Relaxed structures from a DFT study of a regular O atom near the interface of amorphous Al2O3 on amorphous InGaZn4O7

They can include metastable forms and reference structures, such as a clean host or a free molecule. Learned potentials proposed many of the starting structures, and made any amorphous part.

A reaction's end (Al52Ga11HIn11O155Zn44, charge +1), relaxed in r2SCAN:
274
Lattice="11 0 0 0 11 0 0 0 25.5228" pbc="T T T"
O 2.184 0.317 0.007
Al 3.626 1.349 0.039
Zn 3.575 4.369 0.065
Zn 0.558 1.332 0.186
O 5.52 3.885 0.172
O 8.569 7.757 0.187
Al 10.688 4.588 0.35
Zn 2.327 6.899 0.265
Zn 5.091 8.645 0.374
Ga 6.652 0.503 0.516
Zn 10.532 7.903 0.461
O 7.01 9.734 0.584
In 7.566 5.829 0.668
O 3.201 8.813 0.772
Zn 8.612 2.328 1.409
O 2.982 5.598 1.446
O 5.997 7.208 1.438
O 3.943 1.887 1.697
O 10.417 1.571 1.818
O 6.87 1.372 2.123
O 7.753 3.996 2.064
O 10.84 4.483 2.142
O 0.812 7.621 2.133
In 7.728 8.458 2.132
In 5.702 3.201 2.268
Zn 4.443 6.537 2.384
Zn 1.328 5.736 2.558
O 8.665 6.607 2.587
Zn 2.324 8.885 2.571
Zn 10.648 10.907 2.759
Ga 3.025 0.966 3.022
O 9.507 9.368 2.985
O 1.639 10.682 3.017
Zn 0.309 2.793 3.163
O 4.852 4.884 3.309
Zn 10.445 7.687 3.567
O 3.749 7.926 3.614
In 8.917 4.826 3.651
O 6.92 9.609 3.653
O 4.363 0.006 3.827
O 2.136 2.426 3.809
Zn 6.29 0.65 3.859
O 5.485 2.524 4.377
O 1.921 5.48 4.442
Zn 5.203 9.016 4.38
In 3.405 3.859 4.634
Ga 8.614 10.025 4.621
O 10.177 3.378 4.71
O 10.257 0.184 4.784
Zn 5.74 5.747 4.801
O 0.882 8.418 4.911
Zn 1.048 10.375 5.034
O 9.91 6.33 5.072
Zn 2.559 7.324 5.066
O 7.543 5.008 5.295
O 7.642 0.451 5.376
O 6.341 7.381 5.543
Zn 4.232 0.539 5.705
In 0.348 4.843 5.742
O 8.871 8.667 5.849
Zn 9.399 1.579 5.918
Ga 8.106 6.858 5.955
O 4.631 4.661 6.072
O 2.369 0.204 6.193
In 6.432 3.25 6.182
O 5.025 9.777 6.175
In 10.703 8.016 6.647
O 1.793 3.576 6.651
O 3.223 7.718 6.838
Zn 6.598 10.81 6.908
O 5.347 1.479 7.031
Zn 1.477 1.646 7.018
Zn 5.3 8.126 7.109
O 8.177 2.487 7.154
O 0.507 6.172 7.432
Zn 2.767 9.599 7.41
O 10.673 1.447 7.607
O 8.654 6.902 7.798
O 0.802 9.329 7.756
Zn 4.645 5.127 7.929
O 6.221 4.082 8.241
Zn 2.205 6.822 8.194
Ga 1.959 3.839 8.501
O 5.504 6.809 8.511
O 6.653 9.667 8.458
Zn 4.222 1.188 8.575
Zn 9.703 2.861 8.55
Zn 10.99 10.816 8.659
Zn 6.989 2.382 8.79
O 2.556 2.128 8.886
Zn 10.19 5.73 8.938
O 3.787 10.303 8.944
Zn 7.239 5.633 8.974
O 3.091 5.151 9.099
In 8.149 8.499 9.228
O 0.394 3.993 9.417
O 8.781 4.451 9.36
O 9.453 10.083 9.704
O 5.684 1.412 9.937
Zn 4.603 7.641 9.891
O 2.565 7.699 9.882
O 8.544 2.026 10.077
Zn 5.666 10.309 10.118
O 1.07 0.052 10.307
O 10.569 7.056 10.293
O 7.486 6.982 10.494
In 2.727 9.76 10.72
Ga 8.538 0.358 10.82
In 2.111 1.781 10.971
Ga 8.447 3.66 11.115
Zn 3.512 5.09 11.143
Ga 1.198 7.239 11.066
H 5.884 6.423 11.223
O 4.658 8.927 11.257
Ga 5.42 2.481 11.403
O 6.618 3.915 11.376
Zn 0.416 4.449 11.36
Zn 10.706 9.929 11.408
O 7.171 10.312 11.357
O 3.733 3.223 11.496
Zn 9.03 6.923 11.704
O 3.468 0.412 11.818
O 5.13 6.19 11.832
O 9.614 4.928 11.862
O 1.821 5.753 12.034
O 1.217 8.818 11.998
O 9.731 0.403 12.21
O 0.71 2.713 12.169
O 9.445 8.631 12.62
O 8.461 2.644 12.893
Zn 6.626 5.209 12.876
Zn 4.835 7.946 12.947
Zn 7.808 9.595 13.041
O 5.643 1.625 13.13
Ga 10.192 1.972 13.129
Al 4.12 0.549 13.425
O 8.063 6.241 13.648
Zn 0.048 8.569 13.684
Zn 9.723 5.275 13.812
O 3.108 7.515 13.835
Al 2.078 6.067 14.039
Ga 7.136 2.37 14.133
Zn 4.34 3.238 14.119
O 6.4 8.343 14.098
Zn 1.583 2.696 14.156
O 2.77 4.419 14.232
O 0.281 6.661 14.201
O 3.204 1.658 14.334
O 4.274 9.982 14.304
O 0.25 1.213 14.369
O 10.546 3.704 14.412
O 6.214 4.038 14.374
O 7.25 10.671 14.6
O 1.29 9.601 14.797
Al 2.914 8.899 14.92
Al 7.612 7.326 14.996
Al 5.83 9.785 15.26
Al 0.417 10.98 15.527
O 7.839 1.892 15.781
O 9.108 7.818 15.835
O 9.757 10.413 15.942
Al 8.179 0.185 15.987
O 4.372 5.685 16.012
O 1.86 6.019 15.973
Al 0.218 6.719 16.044
Al 10.783 3.769 16.131
Al 5.925 4.776 16.09
O 4.614 3.243 16.18
Al 2.987 4.431 16.159
O 6.835 6.381 16.232
O 1.518 3.254 16.263
O 5.354 0.157 16.552
O 10.144 5.42 16.591
O 3.233 8.419 16.573
O 6.432 8.908 16.691
O 0.954 0.519 17.03
O 7.428 4.161 16.999
Al 9.776 8.967 16.975
Al 4.86 1.775 17.123
O 0.381 8.202 17.053
O 9.875 2.86 17.262
Al 3.543 6.487 17.415
Al 1.641 1.984 17.531
Al 7.984 2.531 17.546
Al 8.591 5.367 17.558
O 7.772 0.024 17.728
Al 6.45 7.459 17.799
Al 1.97 8.666 17.817
O 3.308 1.531 17.95
O 3.082 4.73 17.938
Al 6.116 10.249 17.984
O 6.19 2.333 18.212
O 5.057 6.544 18.436
O 7.816 6.606 18.568
O 2.452 7.208 18.621
O 9.507 9.43 18.67
O 2.242 10.04 18.843
O 1.115 2.925 18.929
O 8.802 1.906 19.118
Al 10.222 3.07 19.119
O 9.202 4.578 19.108
O 5.993 8.818 19.07
O 5.116 0.137 19.327
Al 8.967 0.143 19.254
Al 3.353 0.344 19.265
Al 2.523 4.177 19.492
Al 5.763 3.096 19.727
O 3.96 3.103 20.112
O 6.476 4.691 20.058
O 1.148 5.293 20.062
Al 5.209 5.928 20.087
Al 10.02 8.5 20.071
Al 8.202 5.622 20.162
O 0.747 8.408 20.153
O 10.694 0.256 20.267
Al 2.037 6.961 20.328
Al 1.2 10.141 20.427
O 9.359 6.988 20.479
O 3.583 5.58 20.64
Al 5.053 8.644 20.57
O 7.771 10.799 20.559
O 2.465 0.42 20.8
Al 6.125 0.345 20.872
O 10.55 3.034 20.955
O 3.321 8.34 20.976
O 5.928 2.07 21.157
O 5.866 7.159 21.194
Al 0.578 4.378 21.428
O 9.532 9.188 21.65
Al 10.757 1.431 21.679
O 5.307 9.985 21.663
Al 4.283 2.63 21.855
O 8.371 5.552 22.035
O 2.189 3.776 22.059
O 1.836 6.636 22.139
Al 9.031 7.301 22.197
Al 8.416 10.483 22.234
O 0.962 10.069 22.371
O 9.243 1.13 22.528
Al 3.293 5.34 22.514
Al 2.363 0.321 22.59
Al 2.976 8.079 22.742
O 3.977 1.15 22.782
O 4.724 4.088 22.819
O 1.078 1.615 22.949
O 6.846 0.323 22.998
O 10.792 4.823 22.972
O 7.638 7.943 23.015
Al 5.979 7.225 23.09
O 4.212 6.839 23.169
Al 8.959 4.585 23.349
O 10.432 7.497 23.29
O 7.558 3.382 23.406
Al 10.624 9.312 23.387
Al 5.08 10.566 23.392
O 3.266 9.851 23.497
Al 7.906 1.662 23.553
Al 0.808 6.363 23.654
Al 1.649 3.268 23.778
O 8.973 9.951 23.904
Al 6.046 4.221 24.006
O 2.296 5.108 24.109
O 5.761 8.873 24.099
O 6.535 5.886 24.223
O 1.928 7.88 24.21
Al 7.712 8.891 24.565
O 3.027 2.736 24.754
Al 2.12 9.569 25.014
O 5.054 0.41 25.096
O 0.403 3.168 25.112
O 9.078 4.741 25.133
O 0.299 9.546 25.105
O 8.023 1.478 25.281
O 0.361 6.153 25.439

A reaction's end (Al52Ga11HIn11O155Zn44, charge +1), relaxed in r2SCAN:
274
Lattice="11 0 0 0 11 0 0 0 25.5228" pbc="T T T"
O 2.187 0.319 0.018
Al 3.627 1.354 0.042
Zn 3.575 4.386 0.047
Zn 0.557 1.326 0.19
O 5.524 3.89 0.171
O 8.566 7.757 0.191
Al 10.687 4.582 0.348
Zn 2.29 6.934 0.325
Zn 10.528 7.902 0.421
Zn 5.094 8.643 0.381
Ga 6.653 0.505 0.516
O 7.01 9.734 0.597
In 7.564 5.825 0.653
O 3.211 8.828 0.788
Zn 8.619 2.323 1.414
O 2.996 5.597 1.447
O 6.018 7.203 1.442
O 3.96 1.885 1.701
O 10.421 1.565 1.831
O 6.88 1.367 2.129
O 7.76 4.001 2.061
O 10.849 4.479 2.142
O 0.855 7.611 2.098
In 7.74 8.458 2.139
In 5.71 3.201 2.269
Zn 4.465 6.523 2.381
Zn 1.348 5.715 2.566
O 8.712 6.618 2.601
Zn 2.352 8.884 2.605
Zn 10.659 10.904 2.778
Ga 3.047 0.961 3.024
O 9.521 9.359 3.016
O 1.654 10.687 3.017
Zn 0.325 2.79 3.163
O 4.878 4.884 3.326
Zn 10.466 7.66 3.506
In 8.93 4.822 3.646
O 3.788 7.908 3.624
O 6.946 9.572 3.698
O 2.152 2.423 3.81
O 4.384 10.988 3.825
Zn 6.308 0.623 3.854
O 5.494 2.51 4.376
O 1.93 5.472 4.447
Zn 5.237 8.967 4.444
In 3.419 3.855 4.636
O 10.193 3.39 4.706
Ga 8.642 10.005 4.663
O 10.277 0.17 4.806
Zn 5.747 5.759 4.839
O 0.956 8.416 4.837
Zn 1.086 10.381 5.029
O 9.934 6.36 5.086
Zn 2.625 7.292 5.084
O 7.563 5.013 5.29
O 7.651 0.436 5.39
O 6.365 7.384 5.608
Zn 4.248 0.53 5.694
In 0.363 4.835 5.755
Zn 9.419 1.561 5.945
Ga 8.141 6.855 5.948
O 8.91 8.686 5.957
O 4.628 4.668 6.075
O 2.394 0.205 6.189
In 6.437 3.229 6.17
O 4.978 9.737 6.219
In 10.819 8.009 6.565
O 1.8 3.571 6.662
O 3.262 7.663 6.864
Zn 6.571 10.795 6.897
O 5.355 1.454 7.029
Zn 1.495 1.643 7.003
O 8.202 2.5 7.157
Zn 5.35 8.114 7.245
O 0.521 6.178 7.436
Zn 2.86 9.578 7.394
O 10.693 1.453 7.606
O 0.865 9.325 7.717
O 8.61 6.826 7.809
Zn 4.601 5.075 7.955
O 6.179 4.005 8.196
Zn 2.25 6.79 8.233
O 6.689 9.59 8.401
Ga 1.934 3.809 8.525
Zn 4.225 1.188 8.59
Zn 9.694 2.876 8.559
O 5.54 6.723 8.601
Zn 0.09 10.826 8.634
Zn 6.986 2.351 8.789
Zn 7.196 5.594 8.826
O 2.536 2.098 8.893
Zn 10.19 5.725 8.936
O 3.842 10.296 8.943
In 8.363 8.574 8.992
O 3.062 5.105 9.13
O 0.328 3.984 9.386
O 8.708 4.522 9.387
O 9.511 10.152 9.658
O 5.699 1.372 9.933
O 2.607 7.631 9.935
O 8.553 2.06 10.072
Zn 5.696 10.216 10.08
Zn 4.659 7.221 10.21
O 10.551 7.107 10.251
O 1.145 10.976 10.29
O 7.628 7.271 10.526
In 2.83 9.668 10.716
Ga 8.557 0.38 10.801
In 2.127 1.699 10.993
H 6.931 7.768 10.981
Ga 8.398 3.693 11.124
Ga 1.186 7.229 11.061
O 4.769 8.845 11.251
O 7.199 10.325 11.334
Ga 5.421 2.438 11.401
O 6.572 3.903 11.355
Zn 0.378 4.402 11.353
Zn 3.443 4.997 11.365
Zn 10.761 9.96 11.41
O 3.707 3.123 11.506
O 3.49 0.334 11.838
O 9.597 4.957 11.847
Zn 9.158 6.961 11.777
O 4.899 6.148 11.91
O 1.231 8.803 11.996
O 1.707 5.729 12.06
O 9.76 0.429 12.176
O 0.714 2.683 12.154
O 9.469 8.687 12.641
Zn 6.448 5.327 12.757
O 8.456 2.66 12.875
Zn 4.773 7.85 12.991
Zn 7.814 9.633 13.04
O 5.648 1.62 13.142
Ga 10.184 1.986 13.127
Al 4.128 0.532 13.441
O 8.002 6.25 13.586
Zn 0.08 8.594 13.691
Zn 9.635 5.251 13.817
O 3.02 7.524 13.862
Al 2.004 6.065 14.041
Ga 7.121 2.442 14.12
Zn 4.33 3.246 14.107
O 6.375 8.339 14.09
Zn 1.581 2.687 14.153
O 2.745 4.423 14.212
O 0.212 6.675 14.194
O 3.202 1.657 14.323
O 6.19 4.093 14.326
O 4.254 9.973 14.334
O 0.227 1.227 14.382
O 10.524 3.713 14.396
O 7.24 10.654 14.603
O 1.28 9.63 14.826
Al 2.891 8.904 14.945
Al 7.59 7.318 14.968
Al 5.819 9.772 15.253
Al 0.391 10.998 15.546
O 7.816 1.907 15.759
O 9.086 7.812 15.826
O 9.733 10.419 15.943
Al 8.157 0.2 15.977
O 4.341 5.705 16.004
O 1.79 5.995 15.954
Al 0.155 6.727 16.028
Al 10.765 3.775 16.118
Al 2.956 4.452 16.145
Al 5.899 4.79 16.06
O 4.607 3.258 16.163
O 6.821 6.387 16.223
O 1.501 3.255 16.251
O 5.345 0.166 16.547
O 10.099 5.415 16.575
O 3.206 8.398 16.592
O 6.41 8.911 16.695
O 7.399 4.162 16.982
Al 9.745 8.969 16.969
O 0.916 0.537 17.053
Al 4.848 1.787 17.108
O 0.347 8.197 17.057
O 9.857 2.863 17.25
Al 3.538 6.501 17.423
Al 1.626 1.998 17.529
Al 7.965 2.537 17.535
Al 8.556 5.369 17.546
O 7.755 0.038 17.721
Al 6.438 7.466 17.797
Al 1.935 8.651 17.829
O 3.295 1.538 17.937
O 3.065 4.74 17.926
Al 6.1 10.256 17.977
O 6.173 2.337 18.207
O 5.047 6.55 18.438
O 7.8 6.61 18.566
O 2.435 7.2 18.631
O 9.484 9.434 18.667
O 2.227 10.039 18.835
O 1.101 2.942 18.923
O 8.787 1.913 19.111
Al 10.205 3.076 19.11
O 9.183 4.582 19.097
O 5.984 8.825 19.072
Al 8.952 0.15 19.246
Al 3.338 0.346 19.25
O 5.099 0.138 19.322
Al 2.512 4.187 19.482
Al 5.75 3.101 19.722
O 3.949 3.112 20.102
O 6.467 4.694 20.06
O 1.142 5.296 20.073
Al 5.203 5.933 20.089
O 0.734 8.412 20.145
Al 10.007 8.508 20.066
Al 8.194 5.627 20.157
O 10.683 0.256 20.264
Al 2.029 6.964 20.338
Al 1.191 10.145 20.421
O 9.345 6.996 20.476
O 3.578 5.586 20.642
Al 5.046 8.649 20.57
O 7.761 10.806 20.559
O 2.457 0.425 20.791
Al 6.111 0.348 20.859
O 10.539 3.033 20.95
O 3.314 8.345 20.981
O 5.911 2.071 21.151
O 5.863 7.165 21.194
Al 0.576 4.367 21.428
Al 10.749 1.431 21.674
O 9.528 9.191 21.653
O 5.305 9.99 21.665
Al 4.262 2.635 21.848
O 8.376 5.55 22.033
O 2.192 3.766 22.055
O 1.835 6.644 22.146
Al 9.032 7.299 22.199
Al 8.407 10.486 22.234
O 0.962 10.066 22.363
O 9.239 1.129 22.529
Al 3.292 5.341 22.513
Al 2.358 0.32 22.582
O 3.967 1.153 22.78
O 4.719 4.088 22.817
Al 2.975 8.08 22.752
O 1.072 1.613 22.946
O 6.843 0.324 23.008
O 10.795 4.814 22.974
O 7.638 7.939 23.019
Al 5.977 7.226 23.088
O 4.213 6.839 23.17
Al 8.963 4.579 23.343
O 10.436 7.497 23.293
O 7.558 3.381 23.404
Al 10.621 9.317 23.377
Al 5.078 10.573 23.391
O 3.264 9.853 23.502
Al 7.906 1.661 23.556
Al 0.818 6.359 23.66
Al 1.647 3.265 23.778
O 8.969 9.951 23.906
Al 6.045 4.218 24
O 2.289 5.1 24.102
O 5.764 8.875 24.105
O 6.533 5.884 24.217
O 1.936 7.875 24.229
Al 7.707 8.893 24.565
O 3.024 2.738 24.761
Al 2.126 9.573 25.021
O 5.056 0.415 25.096
O 0.399 3.159 25.115
O 9.078 4.738 25.13
O 0.301 9.552 25.096
O 8.025 1.48 25.285
O 0.355 6.147 25.436

A reaction's end (Al52Ga11HIn11O155Zn44, charge +1), relaxed in HSE06:
274
Lattice="11 0 0 0 11 0 0 0 25.5228" pbc="T T T"
Al 3.627 1.337 0.02
Zn 3.585 4.354 0.057
Zn 0.563 1.341 0.157
O 5.523 3.866 0.159
Zn 2.347 6.885 0.209
O 8.576 7.766 0.182
Al 10.701 4.596 0.317
Zn 10.545 7.905 0.44
Zn 5.098 8.646 0.355
Ga 6.656 0.501 0.494
O 7.013 9.733 0.565
In 7.587 5.843 0.658
O 3.198 8.805 0.739
Zn 8.619 2.32 1.39
O 2.995 5.609 1.418
O 6.005 7.214 1.421
O 3.954 1.866 1.68
O 10.432 1.57 1.802
O 7.767 3.996 2.047
O 6.874 1.368 2.099
O 10.864 4.49 2.1
O 0.804 7.621 2.128
In 7.731 8.461 2.111
In 5.727 3.198 2.248
Zn 4.448 6.543 2.368
Zn 1.341 5.741 2.526
Zn 2.32 8.886 2.533
O 8.636 6.598 2.571
Zn 10.649 10.913 2.757
Ga 3.037 0.971 3.016
O 9.502 9.369 2.969
O 1.652 10.687 3.016
Zn 0.319 2.814 3.137
O 4.852 4.875 3.277
In 8.915 4.83 3.637
Zn 10.443 7.698 3.561
O 3.746 7.936 3.596
O 6.927 9.611 3.622
O 4.37 0.036 3.849
O 2.162 2.443 3.789
Zn 6.298 0.675 3.858
O 5.553 2.554 4.349
O 1.926 5.476 4.426
Zn 5.214 9.026 4.35
In 3.416 3.877 4.593
Ga 8.604 10.01 4.604
O 10.193 3.417 4.669
O 10.243 0.175 4.773
Zn 5.766 5.692 4.78
O 0.869 8.419 4.913
Zn 2.544 7.335 5.039
Zn 1.037 10.374 5.022
O 9.911 6.33 5.052
O 7.562 4.994 5.291
O 7.64 0.422 5.38
O 6.336 7.35 5.498
Zn 4.195 0.474 5.738
In 0.354 4.848 5.719
O 8.866 8.649 5.823
Ga 8.098 6.848 5.932
Zn 9.371 1.519 5.956
O 4.623 4.635 6.053
O 2.33 0.183 6.219
In 6.424 3.226 6.187
O 5.056 9.745 6.164
In 10.685 7.995 6.625
O 1.749 3.575 6.672
O 3.176 7.716 6.83
Zn 6.579 10.805 6.919
O 5.312 1.469 7.018
Zn 1.459 1.649 7.036
Zn 5.224 8.049 7.021
O 8.153 2.465 7.164
O 0.481 6.164 7.415
Zn 2.69 9.583 7.456
O 10.652 1.422 7.622
O 8.634 6.911 7.777
O 0.739 9.296 7.768
Zn 4.643 5.119 7.92
O 6.223 4.09 8.222
Zn 2.175 6.808 8.2
Ga 1.941 3.834 8.512
O 5.492 6.823 8.486
O 6.693 9.763 8.525
Zn 4.211 1.17 8.587
Zn 9.687 2.842 8.569
Zn 10.965 10.794 8.684
Zn 6.977 2.401 8.816
O 2.542 2.127 8.898
O 3.76 10.285 8.946
Zn 7.247 5.642 8.956
Zn 10.194 5.719 8.954
O 3.083 5.146 9.084
In 8.135 8.503 9.184
O 0.387 3.993 9.435
O 8.772 4.447 9.371
O 9.432 10.063 9.738
O 5.661 1.432 9.948
O 2.561 7.699 9.88
Zn 4.594 7.677 9.856
O 8.533 2.028 10.098
Zn 5.688 10.336 10.172
O 1.081 0.04 10.31
O 10.596 7.027 10.314
O 7.499 7.008 10.467
In 2.732 9.762 10.736
Ga 8.54 0.36 10.843
In 2.107 1.77 10.98
Ga 8.44 3.662 11.131
Ga 1.217 7.236 11.084
Zn 3.508 5.084 11.152
H 5.87 6.43 11.228
O 4.66 8.931 11.252
Ga 5.408 2.481 11.427
O 6.617 3.905 11.404
Zn 0.407 4.449 11.384
Zn 10.705 9.912 11.412
O 7.152 10.398 11.445
O 3.722 3.217 11.487
Zn 9.031 6.935 11.691
O 3.463 0.411 11.834
O 5.13 6.192 11.841
O 9.6 4.928 11.879
O 1.827 5.752 12.049
O 1.228 8.816 12.003
O 9.762 0.41 12.199
O 0.715 2.704 12.174
O 9.456 8.632 12.634
O 8.472 2.638 12.918
Zn 6.62 5.21 12.899
Zn 4.831 7.957 12.951
Ga 10.2 1.963 13.131
Zn 7.819 9.596 13.067
O 5.63 1.642 13.157
Al 4.112 0.556 13.441
O 8.055 6.251 13.665
Zn 0.063 8.567 13.699
Zn 9.721 5.292 13.829
O 3.109 7.526 13.856
Al 2.092 6.073 14.069
O 6.396 8.352 14.108
Ga 7.142 2.372 14.152
Zn 1.575 2.71 14.173
Zn 4.341 3.228 14.161
O 0.299 6.669 14.231
O 3.19 1.661 14.337
O 2.779 4.427 14.254
O 4.273 9.992 14.322
O 0.231 1.233 14.402
O 10.574 3.734 14.426
O 6.218 4.034 14.395
O 7.256 10.671 14.628
O 1.293 9.621 14.812
Al 2.911 8.911 14.938
Al 7.599 7.333 15.012
Al 5.831 9.791 15.272
Al 0.418 10.995 15.548
O 7.84 1.89 15.802
O 9.085 7.835 15.851
Al 8.178 0.184 16.012
O 4.375 5.678 16.029
O 1.877 6.022 15.998
O 9.761 10.422 15.963
Al 10.797 3.786 16.141
Al 5.929 4.777 16.105
Al 0.24 6.718 16.066
O 4.62 3.239 16.206
Al 2.997 4.429 16.178
O 6.821 6.385 16.24
O 1.526 3.264 16.282
O 5.361 0.161 16.567
O 10.152 5.436 16.607
O 3.224 8.422 16.585
O 6.412 8.904 16.7
O 0.958 0.536 17.045
O 7.435 4.169 17.004
Al 9.774 8.97 16.98
O 0.378 8.205 17.058
Al 4.872 1.773 17.15
O 9.879 2.891 17.269
Al 3.539 6.485 17.422
Al 1.65 1.995 17.546
Al 7.995 2.547 17.552
Al 8.602 5.363 17.571
O 7.772 0.003 17.743
Al 6.447 7.456 17.803
Al 1.965 8.663 17.826
O 3.314 1.531 17.963
O 3.091 4.73 17.953
Al 6.118 10.242 17.99
O 6.204 2.341 18.227
O 5.049 6.556 18.445
O 7.812 6.598 18.57
O 2.443 7.203 18.622
O 9.519 9.43 18.675
O 2.241 10.037 18.846
O 1.121 2.932 18.94
O 8.82 1.897 19.101
Al 10.228 3.072 19.121
O 9.199 4.576 19.121
O 6.004 8.816 19.078
O 5.118 0.134 19.326
Al 8.971 0.138 19.253
Al 3.356 0.334 19.265
Al 2.532 4.18 19.504
Al 5.765 3.102 19.736
O 3.968 3.108 20.12
O 6.472 4.697 20.063
O 1.155 5.292 20.064
Al 5.208 5.932 20.089
Al 10.027 8.504 20.074
Al 8.198 5.628 20.162
O 0.752 8.409 20.157
O 10.695 0.253 20.267
Al 2.043 6.956 20.327
Al 1.199 10.143 20.427
O 9.35 6.999 20.473
O 3.587 5.577 20.642
Al 5.063 8.642 20.569
O 7.777 10.806 20.559
O 2.467 0.416 20.796
Al 6.13 0.345 20.869
O 10.555 3.029 20.954
O 3.333 8.331 20.967
O 5.93 2.069 21.157
O 5.869 7.158 21.198
Al 0.583 4.372 21.423
O 9.532 9.19 21.648
Al 10.765 1.426 21.674
O 5.312 9.987 21.655
Al 4.289 2.629 21.856
O 8.375 5.557 22.028
O 2.193 3.777 22.052
O 1.846 6.632 22.129
Al 9.031 7.304 22.19
Al 8.424 10.491 22.228
O 0.959 10.08 22.364
O 9.251 1.131 22.525
Al 3.295 5.338 22.509
Al 2.366 0.322 22.582
Al 2.989 8.074 22.727
O 3.977 1.15 22.776
O 4.727 4.083 22.823
O 1.085 1.618 22.937
O 6.851 0.325 22.985
O 10.793 4.83 22.957
O 7.642 7.933 23.018
Al 5.984 7.221 23.088
O 4.218 6.835 23.168
Al 8.963 4.593 23.338
O 10.435 7.498 23.271
O 7.569 3.387 23.4
Al 10.626 9.311 23.371
Al 5.082 10.563 23.378
Al 7.91 1.665 23.537
O 3.271 9.849 23.476
Al 0.808 6.365 23.628
Al 1.656 3.269 23.764
O 8.976 9.951 23.893
Al 6.055 4.22 24.003
O 2.303 5.108 24.099
O 5.766 8.872 24.081
O 6.537 5.883 24.227
O 1.926 7.887 24.176
Al 7.717 8.891 24.553
O 3.015 2.727 24.755
Al 2.12 9.567 24.983
O 5.058 0.403 25.079
O 0.399 3.172 25.081
O 9.086 4.757 25.117
O 0.303 9.543 25.083
O 8.021 1.478 25.261
O 0.372 6.162 25.412
O 2.184 0.31 25.505
